Relaxed structures: P63mc InN(10-10) on Fd-3m Ge(111)

2 cells of InN(10-10) on 3 of Ge(111), with [1-213] along [1-21]; the film is strained by +4.9% and −2.1% in the plane and −0.7% along its normal. The learned potential PET-MAD placed the film on the substrate, for up to three pairs of terminations. DFT then relaxed up to 6 Å on each side of the interface, with the rest of the substrate held and the rest of the film rigid, and the same atoms of each slab alone.

The interface (42 Ge, 3 H, 32 In and 32 N atoms), relaxed in r2SCAN+rVV10:
109
Lattice="0 6.9296 0 -6.0012 -3.4648 0 0 0 60.48" pbc="T T F"
H -5.991 1.156 7.065
H -1.99 1.156 7.065
H -3.99 4.621 7.065
Ge -5.992 1.157 8.606
Ge -1.992 1.157 8.606
Ge -3.992 4.622 8.606
Ge -5.993 -1.153 9.385
Ge -3.993 2.312 9.385
Ge -1.992 5.776 9.385
Ge -5.994 -1.154 11.83
Ge -3.993 2.311 11.83
Ge -1.993 5.775 11.83
Ge -3.994 0.001 12.653
Ge -5.994 3.465 12.653
Ge -1.993 3.465 12.653
Ge -4.001 0 15.102
Ge 0 0 15.102
Ge -2 3.465 15.102
Ge -4.001 -2.31 15.918
Ge -2 1.155 15.918
Ge 0 4.62 15.918
Ge -4.001 -2.31 18.368
Ge -2 1.155 18.368
Ge 0 4.62 18.368
Ge -2 -1.155 19.185
Ge -4.001 2.31 19.185
Ge 0 2.31 19.185
Ge -2 -1.155 21.635
Ge -4.001 2.31 21.635
Ge 0 2.31 21.635
Ge -4.001 0 22.451
Ge 0 0 22.451
Ge -2 3.465 22.451
Ge -5.992 -3.427 24.913
Ge -4.04 -0.016 24.908
Ge -2.012 3.482 24.888
Ge -2.047 1.157 25.644
Ge -0.028 4.662 25.701
Ge -3.964 4.616 25.807
Ge -2.012 1.198 28.056
Ge -0.054 4.673 28.146
Ge -3.887 4.628 28.344
Ge -5.987 -1.127 28.743
Ge -4.042 2.152 29.098
Ge -1.842 -0.932 29.224
N -1.435 -0.259 31.009
N -4.196 1.87 31.022
In -0.303 1.792 31.191
In -3.144 3.771 31.35
In -3.267 0.174 32.105
In -0.149 5.311 32.1
N -4.395 -1.704 32.217
N -1.261 3.43 32.229
N -2.824 0.845 34.11
N -5.816 2.576 34.109
In -4.739 -2.44 34.237
In -1.718 2.746 34.242
N -5.817 -0.868 35.212
In -1.714 -0.706 35.187
In -4.713 1.033 35.199
N -2.822 4.323 35.195
N -1.323 -0.019 37.212
N -4.324 1.713 37.212
In -0.22 1.892 37.215
In -3.22 3.624 37.215
N -4.324 -1.751 38.242
In -3.219 0.159 38.239
N -1.323 3.446 38.242
In -0.219 5.356 38.239
In -4.721 -2.439 40.26
N -2.824 0.847 40.257
N -5.824 2.579 40.257
In -1.72 2.758 40.26
N -5.824 -0.885 41.287
In -1.719 -0.707 41.285
In -4.72 1.025 41.285
N -2.824 4.312 41.287
N -1.323 -0.019 43.302
N -4.324 1.713 43.302
In -0.22 1.892 43.306
In -3.22 3.624 43.306
N -4.324 -1.751 44.333
In -3.219 0.159 44.33
N -1.323 3.446 44.333
In -0.219 5.356 44.33
N -2.824 0.847 46.348
N -5.824 2.579 46.348
In -4.721 -2.439 46.351
In -1.72 2.758 46.351
N -5.824 -0.885 47.378
In -1.719 -0.707 47.375
In -4.72 1.025 47.375
N -2.824 4.312 47.378
N -1.315 -0.008 49.394
N -4.316 1.724 49.394
In -0.209 1.91 49.409
In -3.21 3.642 49.409
N -4.324 -1.752 50.43
In -3.228 0.143 50.355
N -1.323 3.445 50.43
In -0.227 5.34 50.355
N -2.808 0.866 52.449
N -5.809 2.598 52.449
In -4.712 -2.425 52.528
In -1.712 2.772 52.528
In -1.813 -0.876 53.142
In -4.813 0.856 53.142
N -5.824 -0.886 53.429
N -2.823 4.311 53.429

The strained slab of P63mc InN(10-10) alone (32 In and 32 N atoms), relaxed in r2SCAN+rVV10:
64
Lattice="0 6.9296 0 -6.0012 -3.4648 0 0 0 35.84" pbc="T T F"
N -1.331 -0.007 6.783
N -4.332 1.725 6.783
In -0.321 1.741 7.064
In -3.321 3.473 7.064
In -3.219 0.186 7.686
In -0.219 5.383 7.686
N -4.315 -1.714 7.774
N -1.315 3.483 7.774
N -2.827 0.866 9.788
N -5.827 2.599 9.788
In -4.733 -2.436 9.853
In -1.732 2.761 9.853
N -5.82 -0.853 10.823
In -1.713 -0.67 10.803
In -4.714 1.062 10.803
N -2.819 4.344 10.823
N -1.326 0.001 12.837
N -4.327 1.734 12.837
In -0.223 1.912 12.84
In -3.224 3.645 12.84
N -4.327 -1.731 13.867
In -3.223 0.18 13.864
N -1.326 3.466 13.867
In -0.222 5.377 13.864
In -4.724 -2.419 15.885
N -2.827 0.867 15.882
N -5.827 2.6 15.882
In -1.723 2.779 15.885
N -5.827 -0.864 16.913
In -1.722 -0.686 16.91
In -4.723 1.046 16.91
N -2.827 4.333 16.913
N -1.326 0.001 18.927
N -4.327 1.734 18.927
In -0.223 1.912 18.931
In -3.224 3.645 18.931
N -4.327 -1.731 19.958
In -3.223 0.18 19.955
N -1.326 3.466 19.958
In -0.222 5.377 19.955
In -4.724 -2.419 21.976
N -2.827 0.867 21.973
N -5.827 2.6 21.973
In -1.723 2.779 21.976
N -5.827 -0.864 23.003
In -1.722 -0.686 23
In -4.723 1.046 23
N -2.827 4.333 23.003
N -1.318 0.012 25.02
N -4.319 1.744 25.02
In -0.213 1.93 25.034
In -3.213 3.663 25.034
In -3.231 0.163 25.98
In -0.231 5.36 25.98
N -4.327 -1.732 26.055
N -1.327 3.465 26.055
N -2.811 0.886 28.074
N -5.812 2.619 28.074
In -4.715 -2.405 28.153
In -1.715 2.792 28.153
In -1.816 -0.856 28.767
In -4.816 0.876 28.767
N -5.827 -0.865 29.054
N -2.826 4.332 29.054
